Relaxed structures: P-6m2 NbN(10-10) on Fm-3m PbTe(100)

5 cells of NbN(10-10) on 2 of PbTe(100), with [2-423] along [001]; the film is strained by +1.3% and −1.3% in the plane and +0.1% along its normal. The learned potential PET-MAD placed the film on the substrate, for up to three pairs of terminations. DFT then relaxed up to 6 Å on each side of the interface, with the rest of the substrate held and the rest of the film rigid, and the same atoms of each slab alone.

The interface (25 N, 25 Nb, 14 Pb and 14 Te atoms), relaxed in r2SCAN+rVV10:
78
Lattice="4.6017 4.6017 0 -4.6017 4.6017 0 0 0 48" pbc="T T F"
Te 2.296 2.303 7.374
Te 2.296 6.905 7.374
Pb -0.006 0.011 7.523
Pb -0.006 4.613 7.523
Pb -2.298 2.302 10.496
Pb -2.298 6.903 10.496
Te 0 4.597 10.595
Te 0 9.199 10.595
Pb 0 0 13.888
Te -2.301 2.301 13.888
Te 2.301 2.301 13.888
Pb 0 4.602 13.888
Te 0 0 17.142
Pb -2.301 2.301 17.142
Pb 2.301 2.301 17.142
Te 0 4.602 17.142
Pb 0 0 20.396
Te -2.301 2.301 20.396
Te 2.301 2.301 20.396
Pb 0 4.602 20.396
Pb 2.266 2.363 23.698
Te -4.575 4.581 23.681
Te -0.042 4.62 23.686
Pb 2.319 6.837 23.697
Te 2.259 2.338 26.768
Te 2.345 6.856 26.761
Pb 4.432 4.5 27.041
Pb 0.19 4.675 27.046
N 3.746 4.095 29.715
N 0.937 5.02 29.715
N 0.038 2.255 29.766
N -2.728 3.195 29.813
N -1.792 5.916 29.808
Nb 1.876 3.167 30.353
Nb -0.893 4.091 30.408
Nb -3.628 5.022 30.408
Nb 2.805 5.946 30.359
Nb 0.04 6.857 30.395
N -0.424 0.874 32.126
N 0.505 3.636 32.125
N 1.42 6.39 32.127
N -1.339 7.324 32.125
N -2.261 4.557 32.154
Nb 1.421 1.8 32.979
Nb -1.341 2.711 32.98
Nb 2.341 4.556 32.969
Nb -0.419 5.478 32.983
Nb 0.5 8.236 32.983
N 0.041 2.256 34.69
N -2.72 3.176 34.69
N 3.722 4.096 34.69
N 0.961 5.016 34.69
N -1.8 5.937 34.69
Nb 1.88 3.175 35.544
Nb -0.881 4.096 35.544
Nb -3.642 5.016 35.544
Nb 2.801 5.936 35.544
Nb 0.04 6.856 35.544
N -0.423 0.874 37.246
N 0.498 3.635 37.246
N -2.263 4.556 37.246
N 1.418 6.396 37.246
N -1.343 7.316 37.246
Nb 1.419 1.794 38.11
Nb -1.342 2.714 38.11
Nb 2.34 4.555 38.11
Nb -0.421 5.475 38.11
Nb 0.499 8.236 38.11
N 0.038 2.253 39.791
N -2.723 3.174 39.791
N 3.72 4.094 39.791
N 0.959 5.014 39.791
N -1.802 5.935 39.791
Nb 1.88 3.175 40.64
Nb -0.881 4.095 40.64
Nb -3.642 5.016 40.64
Nb 2.8 5.936 40.64
Nb 0.039 6.856 40.64

The strained slab of P-6m2 NbN(10-10) alone (25 N and 25 Nb atoms), relaxed in r2SCAN+rVV10:
50
Lattice="4.6017 4.6017 0 -4.6017 4.6017 0 0 0 24" pbc="T T F"
N 0.044 2.255 6.574
N -2.717 3.176 6.574
N 3.725 4.096 6.574
N 0.964 5.016 6.574
N -1.797 5.937 6.574
Nb 1.884 3.176 7.17
Nb -0.877 4.096 7.17
Nb -3.638 5.017 7.17
Nb 2.805 5.937 7.17
Nb 0.044 6.857 7.17
N -0.416 0.876 8.937
N 0.505 3.637 8.937
N -2.256 4.557 8.937
N 1.425 6.398 8.937
N -1.336 7.318 8.937
Nb 1.425 1.796 9.783
Nb -1.336 2.716 9.783
Nb 2.345 4.557 9.783
Nb -0.416 5.478 9.783
Nb 0.505 8.239 9.783
N 0.045 2.257 11.496
N -2.716 3.178 11.496
N 3.726 4.098 11.496
N 0.966 5.019 11.496
N -1.796 5.939 11.496
Nb 1.885 3.177 12.35
Nb -0.876 4.098 12.35
Nb -3.637 5.018 12.35
Nb 2.805 5.938 12.35
Nb 0.044 6.858 12.35
N -0.418 0.876 14.052
N 0.502 3.637 14.052
N -2.259 4.558 14.052
N 1.423 6.398 14.052
N -1.338 7.319 14.052
Nb 1.424 1.796 14.916
Nb -1.337 2.716 14.916
Nb 2.344 4.557 14.916
Nb -0.417 5.477 14.916
Nb 0.504 8.238 14.916
N 0.043 2.256 16.597
N -2.718 3.176 16.597
N 3.724 4.096 16.597
N 0.963 5.016 16.597
N -1.798 5.937 16.597
Nb 1.884 3.177 17.446
Nb -0.877 4.097 17.446
Nb -3.638 5.018 17.446
Nb 2.805 5.938 17.446
Nb 0.044 6.858 17.446
